Relaxed structures: Fm-3m Xe(111) on R-3m RbLaSe2(0001)

2 cells of Xe(111) on 2 of RbLaSe2(0001), with [10-1] along [11-20]; the film is strained by +2.6% and +2.6% in the plane and −1.1% along its normal. The learned potential PET-MAD placed the film on the substrate, for up to three pairs of terminations. DFT then relaxed up to 6 Å on each side of the interface, with the rest of the substrate held and the rest of the film rigid, and the same atoms of each slab alone.

The interface (6 La, 6 Rb, 12 Se and 12 Xe atoms), relaxed in r2SCAN+rVV10:
36
Lattice="-2.2214 3.8476 0 -6.6642 -3.8476 0 0 0 57.6" pbc="T T F"
Rb -4.475 -0.021 6.885
Se -6.664 -1.282 8.926
Se -2.232 -1.287 8.884
La -4.468 -2.577 10.526
La -2.203 1.293 10.486
Se -4.443 0 12.116
Se 0 0 12.116
Rb -6.664 -1.282 14.445
Rb -2.221 -1.282 14.445
Se -4.443 -2.565 16.773
Se -2.221 1.282 16.773
La -4.443 0 18.388
La 0 0 18.388
Se -6.664 -1.282 20.003
Se -2.221 -1.282 20.003
Rb -4.443 -2.565 22.331
Rb -2.221 1.282 22.331
Se -6.645 -3.83 24.67
Se -4.468 -0.008 24.666
La -6.689 -1.289 26.316
La -2.206 -1.266 26.253
Se -4.434 -2.551 27.926
Se -2.235 1.281 27.876
Rb -4.419 0.027 29.89
Xe -2.183 1.486 32.806
Xe -4.45 -2.452 32.952
Xe -6.684 -3.665 36.457
Xe -4.44 0.183 36.456
Xe -6.677 -1.067 39.976
Xe -2.235 -1.067 39.976
Xe -4.456 -2.35 43.469
Xe -2.235 1.498 43.469
Xe -6.672 -3.586 47.039
Xe -4.451 0.262 47.039
Xe -6.667 -1.08 50.617
Xe -2.224 -1.08 50.617

The slab of R-3m RbLaSe2(0001) alone (6 La, 6 Rb and 12 Se atoms), relaxed in r2SCAN+rVV10:
24
Lattice="-2.2214 3.8476 0 -6.6642 -3.8476 0 0 0 36" pbc="T T F"
Rb -4.475 -0.021 6.51
Se -2.232 -1.287 8.51
Se -6.664 -1.282 8.551
La -2.203 1.293 10.111
La -4.468 -2.577 10.151
Se -4.443 0 11.742
Se 0 0 11.742
Rb -6.664 -1.282 14.07
Rb -2.221 -1.282 14.07
Se -4.443 -2.565 16.399
Se -2.221 1.282 16.399
La -4.443 0 18.013
La 0 0 18.013
Se -6.664 -1.282 19.628
Se -2.221 -1.282 19.628
Rb -4.443 -2.565 21.956
Rb -2.221 1.282 21.956
Se -6.638 -3.828 24.261
Se -4.461 -0.007 24.252
La -2.193 -1.263 25.824
La -6.68 -1.29 25.905
Se -2.226 1.282 27.438
Se -4.42 -2.546 27.502
Rb -4.395 0.029 29.49

The strained slab of Fm-3m Xe(111) alone (12 Xe atoms), relaxed in r2SCAN+rVV10:
12
Lattice="-2.2214 3.8476 0 -6.6642 -3.8476 0 0 0 32" pbc="T T F"
Xe -4.481 -2.323 7.129
Xe -2.268 1.552 7.12
Xe -6.716 -3.581 10.69
Xe -4.483 0.25 10.671
Xe -6.677 -1.018 14.239
Xe -2.235 -1.018 14.239
Xe -4.456 -2.301 17.733
Xe -2.235 1.547 17.733
Xe -6.672 -3.537 21.302
Xe -4.451 0.31 21.302
Xe -6.667 -1.032 24.88
Xe -2.224 -1.032 24.88
